Relaxed structures from a DFT study of F on O's site in amorphous Ga-Zn oxide (Ga:Zn = 1:5)

They can include metastable forms and reference structures, such as a clean host or a free molecule. Learned potentials proposed many of the starting structures, and made any amorphous part.

A periodic cell (FGa12O77Zn60, charge +1), relaxed in r2SCAN:
150
Lattice="12.4633 0 0 0 12.4633 0 0 0 12.4633" pbc="T T T"
O 7.25 3.257 0.078
O 2.098 4.321 0.089
O 7.376 6.803 0.427
O 6.424 0.024 0.639
F 4.618 9.651 0.607
O 2.938 11.914 0.87
Zn 0.437 4.949 0.965
O 3.218 6.791 0.957
O 0.16 9.165 0.998
O 4.59 2.522 1.147
Zn 2.685 2.749 1.149
Zn 11.882 7.342 1.095
O 11.831 3.402 1.188
O 9.968 7.939 1.229
Zn 7.509 8.715 1.234
Zn 10.708 9.865 1.23
Zn 7.432 1.611 1.28
Zn 9.916 3.811 1.419
Zn 4.78 11.891 1.43
Zn 10.29 0.427 1.589
Ga 4.187 8.17 1.644
O 12.19 0.604 2.011
O 9.254 2.009 2.01
Zn 6.717 6.015 2.041
Zn 1.662 0.228 2.087
Zn 1.456 9.534 2.282
O 0.433 6.332 2.449
O 5.804 7.874 2.377
O 10.389 11.124 2.648
Zn 2.355 6.316 2.734
O 1.927 2.07 2.794
Zn 12.444 2.425 2.774
O 10.02 5.175 2.82
Zn 5.347 3.09 2.874
O 2.901 8.482 2.91
O 7.902 9.297 3.013
Zn 9.551 7.056 3.051
O 6.892 1.795 3.152
O 6.006 4.821 3.271
O 1.316 11.098 3.319
O 4.729 11.533 3.339
Zn 12 11.877 3.593
O 7.831 6.673 3.927
Zn 9.491 9.861 3.878
Zn 5.595 0.708 4.011
Zn 8.691 2.08 3.959
O 2.988 5.071 4.028
Ga 6.757 8.162 4.019
O 11.197 2.748 4.157
Zn 12.28 6.956 4.288
O 10.717 8.133 4.254
Zn 2.972 11.286 4.286
Ga 10.512 4.43 4.432
Zn 2.706 2.159 4.579
O 4.62 2.38 4.597
Zn 7.39 4.992 4.828
Zn 4.714 5.337 4.782
Zn 3.242 8.102 4.841
Zn 5.501 10.586 5.059
O 8.876 3.81 5.162
O 1.57 7.164 5.157
O 5.067 7.309 5.178
O 11.945 0.223 5.377
Zn 1.605 4.997 5.419
O 2.587 0.321 5.467
O 11.725 5.379 5.478
O 3.689 9.879 5.468
O 6.805 9.21 5.621
O 8.899 1.012 5.669
Zn 12.068 2.253 5.808
O 1.416 3.057 5.769
O 9.711 10.326 5.756
Zn 10.192 12.135 5.815
O 5.821 12.356 5.76
O 5.967 4.605 6.158
Zn 10.624 8.528 6.192
Zn 5.54 2.756 6.376
Zn 0.988 12.305 6.5
Zn 4.123 0.339 6.662
Ga 5.884 7.947 6.745
Zn 7.406 0.31 6.779
Zn 9.083 2.704 6.85
Zn 1.29 7.27 7.067
Zn 8.303 9.788 7.054
O 11.007 3.033 7.332
Zn 3.173 9.901 7.342
O 12.071 8.178 7.375
O 4.101 2.094 7.522
O 7.227 2.17 7.506
Zn 2.164 2.577 7.499
Zn 11.821 4.908 7.485
O 1.422 5.328 7.487
O 7.033 6.804 7.548
O 1.382 10.873 7.727
O 9.36 8.347 7.786
O 7.304 11.173 7.897
O 0.965 1.155 8.05
Zn 6.097 5.204 8.075
O 5.207 8.97 8.125
O 4.088 11.497 8.068
O 2.453 8.319 8.245
O 4.324 5.865 8.372
Zn 0.68 9.358 8.572
Ga 5.668 10.754 8.614
Zn 11.817 1.968 8.844
Ga 2.726 5.159 8.81
Zn 8.206 7.117 8.962
Zn 10.845 7.711 8.975
Zn 2.061 12.14 8.994
O 11.487 5.812 9.194
Zn 4.011 7.651 9.219
O 2.56 3.408 9.348
O 10.72 0.44 9.391
Zn 7.073 1.894 9.407
Zn 4.029 1.986 9.473
O 8.849 2.774 9.972
O 7.312 5.288 9.96
O 12.39 8.532 10.122
O 3.144 0.497 10.281
O 2.357 6.15 10.384
Zn 0.513 6.709 10.422
O 7.863 0.301 10.483
O 5.569 2.41 10.453
O 12.072 3.038 10.537
O 9.267 7.622 10.491
O 5.648 10.888 10.456
Ga 9.483 1.145 10.554
Zn 11.143 4.728 10.803
Zn 1.524 3.196 10.939
O 4.911 7.59 10.932
Zn 11.5 11.934 10.859
O 0.905 11.413 11.014
Ga 8.154 4.045 11.097
Zn 9.214 9.367 11.195
Zn 6.223 6.235 11.304
Zn 5.711 9.188 11.288
Zn 0.191 9.676 11.605
Ga 6.917 11.667 11.562
Ga 2.23 0.058 11.762
O 10.668 10.383 11.783
O 4.892 4.908 11.855
Ga 3.252 5.689 11.964
O 12.087 6.112 12.05
O 10.484 0.816 12.098
Ga 5.444 3.17 12.114
O 9.59 4.756 12.05
O 7.512 9.849 12.057
O 1.499 1.69 12.282
Zn 12.003 2.01 12.323
Zn 9.277 6.687 12.26

A periodic cell (FGa12O77Zn60, charge +1), relaxed in HSE06:
150
Lattice="12.4633 0 0 0 12.4633 0 0 0 12.4633" pbc="T T T"
O 7.246 3.263 0.074
O 2.097 4.316 0.09
O 7.372 6.815 0.436
O 6.42 0.022 0.634
F 4.59 9.63 0.607
O 2.938 11.924 0.857
Zn 0.432 4.945 0.956
O 3.239 6.77 0.964
O 0.178 9.161 0.984
O 4.597 2.541 1.141
Zn 2.691 2.744 1.144
Zn 11.895 7.342 1.086
O 11.827 3.4 1.189
O 9.983 7.932 1.229
Zn 7.503 8.724 1.235
Zn 10.726 9.852 1.226
Zn 7.424 1.616 1.282
Zn 9.917 3.808 1.43
Zn 4.777 11.893 1.432
Zn 10.297 0.426 1.589
Ga 4.188 8.153 1.65
O 12.189 0.603 2.017
O 9.249 1.997 2.014
Zn 1.659 0.232 2.076
Zn 6.724 6.033 2.06
Zn 1.468 9.538 2.273
O 0.431 6.324 2.444
O 5.804 7.89 2.386
O 10.404 11.113 2.644
Zn 2.348 6.314 2.739
O 1.932 2.068 2.789
Zn 12.446 2.422 2.768
O 10.013 5.168 2.833
Zn 5.351 3.092 2.879
O 2.896 8.464 2.903
O 7.917 9.292 3.013
O 6.885 1.79 3.15
Zn 9.559 7.055 3.054
O 6.012 4.821 3.273
O 1.33 11.101 3.305
O 4.729 11.538 3.338
Zn 12.013 11.87 3.591
O 7.828 6.674 3.92
Zn 9.505 9.86 3.878
Zn 5.592 0.708 4.022
Zn 8.678 2.067 3.96
O 2.992 5.079 4.036
Ga 6.771 8.168 4.016
O 11.217 2.757 4.162
Zn 12.28 6.94 4.29
O 10.721 8.129 4.258
Zn 2.976 11.287 4.289
Ga 10.51 4.422 4.436
Zn 2.704 2.152 4.577
O 4.618 2.375 4.596
Zn 7.392 4.989 4.826
Zn 4.725 5.348 4.772
Zn 3.243 8.105 4.838
Zn 5.493 10.591 5.068
O 8.874 3.8 5.154
O 1.571 7.161 5.155
O 5.068 7.314 5.181
O 11.945 0.215 5.377
Zn 1.621 4.993 5.431
O 2.59 0.317 5.471
O 11.706 5.38 5.482
O 3.685 9.879 5.469
O 6.803 9.211 5.609
O 8.9 0.999 5.672
Zn 12.073 2.257 5.812
O 1.425 3.055 5.775
O 9.715 10.326 5.76
Zn 10.2 12.133 5.833
O 5.821 12.357 5.765
O 5.968 4.599 6.155
Zn 10.622 8.525 6.196
Zn 5.534 2.753 6.376
Zn 0.99 12.305 6.499
Zn 4.121 0.335 6.672
Ga 5.889 7.953 6.735
Zn 7.402 0.308 6.786
Zn 9.076 2.697 6.838
Zn 1.291 7.266 7.061
Zn 8.312 9.784 7.056
O 11.001 3.034 7.331
Zn 3.171 9.915 7.348
O 12.073 8.175 7.372
O 4.099 2.091 7.524
O 7.228 2.161 7.514
Zn 2.166 2.569 7.504
Zn 11.812 4.913 7.484
O 1.422 5.327 7.493
O 7.029 6.812 7.543
O 1.378 10.877 7.731
O 9.36 8.335 7.788
O 7.309 11.165 7.899
O 0.948 1.16 8.046
Zn 6.079 5.223 8.051
O 5.217 8.97 8.115
O 4.102 11.49 8.068
O 2.457 8.32 8.232
O 4.311 5.861 8.375
Zn 0.688 9.345 8.555
Ga 5.673 10.749 8.609
Zn 11.799 1.97 8.844
Ga 2.718 5.159 8.818
Zn 8.215 7.094 8.961
Zn 10.851 7.719 8.978
Zn 2.01 12.15 9.01
O 11.48 5.816 9.194
Zn 4.02 7.652 9.204
O 2.558 3.41 9.349
O 10.707 0.441 9.395
Zn 7.079 1.899 9.42
Zn 4.027 1.983 9.475
O 8.846 2.775 9.995
O 7.327 5.303 9.978
O 12.4 8.538 10.118
O 3.133 0.496 10.271
O 2.35 6.14 10.39
Zn 0.509 6.714 10.421
O 5.655 10.896 10.447
O 7.869 0.3 10.492
O 5.566 2.412 10.454
O 12.071 3.041 10.538
O 9.266 7.636 10.493
Ga 9.481 1.147 10.562
Zn 11.14 4.733 10.804
Zn 1.521 3.196 10.938
O 4.921 7.603 10.916
Zn 11.483 11.929 10.863
O 0.9 11.428 11.004
Ga 8.158 4.055 11.106
Zn 9.201 9.38 11.192
Zn 6.215 6.241 11.312
Zn 5.692 9.208 11.291
Zn 0.196 9.686 11.596
Ga 6.912 11.672 11.559
Ga 2.231 0.061 11.755
O 4.884 4.908 11.84
O 10.669 10.377 11.782
Ga 3.247 5.68 11.966
O 12.094 6.109 12.046
O 10.488 0.816 12.096
Ga 5.447 3.179 12.107
O 9.589 4.762 12.056
O 7.505 9.86 12.06
O 1.5 1.686 12.278
Zn 12.004 2.018 12.319
Zn 9.266 6.695 12.256

A periodic cell (FGa12O77Zn60, charge -1), relaxed in r2SCAN:
150
Lattice="12.4633 0 0 0 12.4633 0 0 0 12.4633" pbc="T T T"
O 7.324 3.209 0.116
O 2.295 4.476 0.09
O 7.371 7.018 0.419
O 6.394 12.388 0.651
O 2.978 11.922 0.836
Zn 0.568 4.995 0.937
O 0.273 9.207 0.911
O 3.331 6.975 1.041
Zn 11.954 7.404 1.033
Zn 7.775 8.836 1.076
Zn 10.857 9.94 1.097
O 4.648 2.587 1.154
Zn 2.758 2.893 1.202
O 11.919 3.451 1.174
O 10.031 7.959 1.202
Zn 7.413 1.516 1.265
Zn 9.974 3.783 1.432
Zn 4.812 11.56 1.408
Zn 10.319 0.427 1.549
Zn 6.145 6.046 1.639
Ga 4.274 8.545 1.631
Zn 1.719 0.264 2.048
O 12.227 0.647 1.964
O 9.266 1.979 2.021
Zn 1.501 9.557 2.252
O 0.487 6.377 2.4
O 10.469 11.116 2.59
Zn 2.446 6.44 2.693
O 5.611 7.722 2.66
O 1.977 2.083 2.791
Zn 0.037 2.462 2.758
O 10.034 5.132 2.838
Zn 5.417 3.078 2.899
O 7.949 9.346 2.909
Zn 9.586 7.014 2.992
O 2.934 8.592 2.982
O 6.9 1.717 3.146
O 6.069 4.86 3.13
O 1.343 11.152 3.284
O 4.725 11.448 3.357
Zn 12.036 11.922 3.559
Zn 9.592 9.813 3.786
O 2.988 5.032 3.891
Ga 6.921 8.161 3.887
Zn 5.589 0.622 3.985
Zn 8.677 2.008 3.957
O 11.268 2.74 4.164
O 8.036 6.763 4.173
Zn 12.284 6.89 4.222
O 10.771 8.136 4.19
Zn 2.955 11.246 4.321
Ga 10.498 4.386 4.452
Zn 2.727 2.101 4.59
O 4.635 2.297 4.552
Zn 7.453 4.995 4.628
Zn 4.731 5.357 4.596
Zn 3.226 8.094 4.874
O 8.856 3.722 5.119
O 1.551 7.078 5.113
Zn 5.47 10.537 5.077
O 11.949 0.186 5.385
Zn 1.713 4.982 5.372
O 2.626 0.291 5.531
O 11.636 5.402 5.494
O 6.72 9.104 5.542
O 3.662 9.877 5.533
O 4.739 7.083 5.55
O 8.882 0.935 5.692
O 9.66 10.264 5.705
Zn 12.092 2.234 5.833
O 1.45 3.048 5.762
Zn 10.191 12.061 5.787
O 5.834 12.316 5.774
O 5.993 4.458 5.908
Zn 10.584 8.42 6.129
Zn 5.577 2.63 6.316
Zn 0.997 12.285 6.526
Ga 5.851 7.904 6.746
Zn 4.155 0.255 6.767
Zn 9.063 2.641 6.835
Zn 7.398 0.206 6.863
Zn 1.257 7.251 7.009
Zn 8.28 9.684 7.021
O 10.989 3.024 7.32
O 12.059 8.198 7.33
O 1.428 5.312 7.442
Zn 3.217 9.901 7.422
O 4.126 2.076 7.523
O 7.218 2.091 7.533
Zn 2.177 2.54 7.5
Zn 11.808 4.919 7.458
O 6.999 6.729 7.546
Zn 5.807 5.247 7.604
O 9.337 8.224 7.712
O 1.431 10.893 7.776
O 7.303 11.036 7.953
O 0.922 1.163 8.052
O 2.441 8.269 8.175
O 5.215 8.877 8.182
O 4.198 11.428 8.173
Zn 0.705 9.341 8.537
O 4.326 5.78 8.558
Ga 2.662 5.153 8.82
Ga 5.707 10.594 8.798
Zn 11.798 2.018 8.88
Zn 10.865 7.708 8.946
Zn 8.223 6.983 8.965
Zn 1.987 12.179 9.102
O 11.513 5.809 9.173
Zn 3.952 7.648 9.241
O 2.509 3.395 9.328
O 10.646 0.5 9.372
Zn 7.01 2 9.465
Zn 4.061 2.095 9.493
O 8.812 2.806 10.011
O 12.403 8.582 10.1
O 7.498 5.471 10.19
O 3.265 0.551 10.253
O 5.543 2.774 10.443
O 2.338 6.117 10.399
Zn 0.553 6.803 10.433
O 9.367 7.656 10.443
O 7.729 0.347 10.514
Ga 9.393 1.137 10.564
O 12.134 3.084 10.554
O 5.68 10.57 10.653
Zn 11.194 4.779 10.824
Zn 11.524 12.014 10.808
O 0.954 11.68 10.916
Zn 1.586 3.364 11.015
O 4.658 7.514 11.04
Zn 9.485 9.413 11.081
Ga 8.216 4.09 11.185
Zn 6.278 6.505 11.242
F 2.645 9.515 11.172
Zn 0.629 9.775 11.504
Ga 6.981 11.513 11.608
O 10.947 10.413 11.686
Ga 2.342 0.19 11.755
Zn 4.542 9.38 11.776
Ga 3.459 6.012 11.96
O 12.157 6.128 12.033
O 10.479 0.88 12.074
O 9.666 4.789 12.12
Ga 5.514 3.341 12.193
Zn 9.255 6.729 12.22
O 8.078 10.13 12.16
O 1.595 1.805 12.311
Zn 12.062 2.028 12.312
O 5.148 5.17 12.322

A periodic cell (FGa12O77Zn60, charge -1), relaxed in HSE06:
150
Lattice="12.4633 0 0 0 12.4633 0 0 0 12.4633" pbc="T T T"
O 7.319 3.211 0.105
O 2.293 4.474 0.088
O 7.363 7.015 0.421
O 6.39 12.39 0.645
O 2.979 11.94 0.826
Zn 0.566 4.992 0.928
O 0.274 9.201 0.917
O 3.36 6.957 1.044
Zn 11.961 7.396 1.034
O 4.654 2.599 1.149
Zn 7.716 8.84 1.086
Zn 10.85 9.91 1.105
Zn 2.763 2.884 1.187
O 11.914 3.451 1.172
O 10.042 7.943 1.207
Zn 7.407 1.523 1.265
Zn 9.973 3.788 1.438
Zn 4.809 11.567 1.411
Zn 10.327 0.428 1.553
Zn 6.133 6.048 1.646
Ga 4.277 8.537 1.635
Zn 1.716 0.271 2.042
O 12.228 0.648 1.973
O 9.264 1.972 2.023
Zn 1.511 9.561 2.249
O 0.492 6.367 2.398
O 5.636 7.743 2.65
O 10.478 11.11 2.59
Zn 2.447 6.438 2.693
O 1.98 2.088 2.784
Zn 0.037 2.462 2.751
O 10.029 5.13 2.847
Zn 5.421 3.081 2.899
O 7.962 9.333 2.916
Zn 9.584 7.014 3.004
O 2.933 8.573 2.975
O 6.896 1.717 3.143
O 6.07 4.862 3.137
O 1.359 11.156 3.276
O 4.732 11.452 3.358
Zn 12.048 11.912 3.555
Zn 9.601 9.815 3.79
O 2.998 5.042 3.904
Ga 6.93 8.162 3.897
Zn 5.591 0.626 3.993
Zn 8.668 2.005 3.957
O 11.286 2.754 4.169
O 8.033 6.764 4.186
Zn 12.289 6.883 4.223
O 10.778 8.134 4.193
Zn 2.966 11.25 4.321
Ga 10.497 4.384 4.454
Zn 2.727 2.101 4.584
O 4.637 2.297 4.55
Zn 7.451 4.996 4.639
Zn 4.741 5.363 4.607
Zn 3.23 8.098 4.875
O 8.856 3.719 5.112
O 1.555 7.08 5.114
Zn 5.469 10.541 5.086
O 11.952 0.182 5.38
Zn 1.726 4.984 5.38
O 2.631 0.291 5.531
O 11.62 5.408 5.496
O 4.764 7.102 5.53
O 6.726 9.11 5.54
O 3.661 9.88 5.535
O 8.886 0.93 5.696
O 9.674 10.269 5.708
Zn 12.098 2.241 5.836
O 1.46 3.05 5.764
Zn 10.201 12.067 5.803
O 5.84 12.32 5.775
O 5.993 4.46 5.925
Zn 10.594 8.426 6.133
Zn 5.569 2.633 6.317
Zn 1.003 12.284 6.517
Ga 5.865 7.905 6.738
Zn 4.159 0.252 6.77
Zn 9.055 2.642 6.824
Zn 7.398 0.21 6.867
Zn 1.264 7.249 7.007
Zn 8.298 9.687 7.02
O 10.982 3.03 7.319
O 12.069 8.199 7.327
O 1.427 5.313 7.447
Zn 3.217 9.922 7.428
O 4.123 2.07 7.523
O 7.218 2.09 7.541
Zn 2.178 2.534 7.5
Zn 11.801 4.926 7.456
O 7.01 6.735 7.54
Zn 5.837 5.251 7.627
O 9.348 8.226 7.718
O 1.428 10.902 7.78
O 0.896 1.175 8.036
O 7.323 11.035 7.958
O 2.452 8.276 8.162
O 5.243 8.867 8.18
O 4.235 11.417 8.158
O 4.313 5.776 8.523
Zn 0.719 9.331 8.523
Ga 2.661 5.15 8.819
Ga 5.727 10.584 8.789
Zn 11.773 2.02 8.88
Zn 8.237 6.979 8.961
Zn 10.874 7.719 8.951
Zn 1.898 12.204 9.119
O 11.506 5.816 9.172
Zn 3.97 7.636 9.214
O 2.511 3.397 9.324
O 10.635 0.497 9.382
Zn 7.016 1.994 9.475
Zn 4.05 2.08 9.493
O 8.81 2.804 10.027
O 12.412 8.586 10.093
O 3.229 0.541 10.234
O 7.49 5.464 10.184
O 5.533 2.751 10.445
O 2.337 6.103 10.397
Zn 0.553 6.802 10.429
O 9.36 7.662 10.447
O 7.736 0.343 10.525
Ga 9.391 1.139 10.573
O 12.13 3.09 10.552
O 5.687 10.571 10.64
Zn 11.19 4.787 10.825
Zn 11.491 11.998 10.826
O 0.927 11.689 10.929
Zn 1.583 3.367 11.009
O 4.651 7.503 11.026
Zn 9.447 9.419 11.088
Ga 8.214 4.096 11.185
F 2.631 9.527 11.19
Zn 6.274 6.498 11.254
Zn 0.609 9.773 11.51
Ga 6.97 11.515 11.607
Ga 2.334 0.188 11.747
Zn 4.538 9.373 11.747
O 10.925 10.396 11.694
Ga 3.459 6.009 11.954
O 12.162 6.126 12.028
O 10.48 0.881 12.075
O 9.657 4.795 12.117
Ga 5.513 3.339 12.183
Zn 9.248 6.738 12.227
O 8.047 10.125 12.169
O 1.595 1.803 12.301
Zn 12.061 2.039 12.306
O 5.141 5.16 12.307
